Relaxed structures: P63/mmc Ho(0001) on Pnma TiSi(001)

4 cells of Ho(0001) on 2 of TiSi(001), with [2-1-10] along [010]; the film is strained by +4.4% and +0.9% in the plane and −1.7% along its normal. The learned potential PET-MAD placed the film on the substrate, for up to three pairs of terminations. DFT then relaxed up to 6 Å on each side of the interface, with the rest of the substrate held and the rest of the film rigid, and the same atoms of each slab alone.

The interface (Ho20Si20Ti20), relaxed in r2SCAN+rVV10:
60
Lattice="-7.2539 0 0 -3.6269 -6.4998 0 0 0 38.4" pbc="T T F"
Si -8.162 -6.284 6.998
Si -4.535 -6.284 6.998
Ti -6.35 -4.592 7.096
Ti -2.723 -4.592 7.096
Si -8.163 -2.946 7.923
Si -4.536 -2.946 7.923
Ti -6.349 -1.117 8.158
Ti -2.722 -1.117 8.158
Ti -8.162 -5.337 9.446
Ti -4.535 -5.337 9.446
Si -6.348 -3.519 9.48
Si -2.721 -3.519 9.48
Ti -8.161 -2.097 10.605
Ti -4.534 -2.097 10.605
Si -6.348 -0.286 10.557
Si -2.721 -0.286 10.557
Ti -6.347 -4.393 11.893
Ti -2.72 -4.393 11.893
Si -8.161 -6.214 11.976
Si -4.534 -6.214 11.976
Si -8.161 -2.964 13.026
Si -4.534 -2.964 13.026
Ti -6.347 -1.151 13.096
Ti -2.72 -1.151 13.096
Ti -8.158 -5.352 14.386
Ti -4.532 -5.352 14.386
Si -6.346 -3.534 14.48
Si -2.719 -3.534 14.48
Si -6.346 -0.282 15.494
Si -2.719 -0.282 15.495
Ti -8.16 -2.131 15.636
Ti -4.533 -2.131 15.636
Ti -6.345 -4.386 16.878
Ti -2.718 -4.386 16.878
Si -8.158 -6.206 16.993
Si -4.531 -6.206 16.993
Ti -6.343 -1.269 17.891
Ti -2.716 -1.269 17.891
Si -8.158 -3.131 18.196
Si -4.531 -3.131 18.196
Ho -8.157 -5.746 19.84
Ho -4.53 -5.746 19.84
Ho -6.345 -2.653 20.401
Ho -2.719 -2.653 20.401
Ho -6.343 -0.392 22.871
Ho -2.716 -0.392 22.871
Ho -8.159 -3.725 23.008
Ho -4.532 -3.725 23.008
Ho -8.153 -5.76 25.675
Ho -4.527 -5.76 25.675
Ho -6.34 -2.51 25.675
Ho -2.713 -2.51 25.675
Ho -8.157 -3.633 28.496
Ho -4.53 -3.633 28.496
Ho -6.343 -0.383 28.496
Ho -2.716 -0.383 28.496
Ho -8.156 -5.771 31.201
Ho -4.529 -5.771 31.201
Ho -6.342 -2.521 31.201
Ho -2.715 -2.521 31.201

The strained slab of P63/mmc Ho(0001) alone (Ho20), relaxed in r2SCAN+rVV10:
20
Lattice="-7.2539 0 0 -3.6269 -6.4998 0 0 0 25.6" pbc="T T F"
Ho -8.149 -5.783 7.396
Ho -4.52 -5.784 7.395
Ho -6.335 -2.534 7.4
Ho -2.708 -2.535 7.395
Ho -8.156 -3.672 10.059
Ho -4.528 -3.672 10.059
Ho -6.342 -0.422 10.059
Ho -2.715 -0.422 10.057
Ho -8.142 -5.786 12.809
Ho -4.515 -5.786 12.809
Ho -6.329 -2.536 12.809
Ho -2.702 -2.536 12.809
Ho -8.145 -3.659 15.63
Ho -4.518 -3.659 15.63
Ho -6.332 -0.409 15.63
Ho -2.705 -0.409 15.63
Ho -8.144 -5.797 18.335
Ho -4.517 -5.797 18.335
Ho -6.331 -2.547 18.335
Ho -2.704 -2.547 18.335
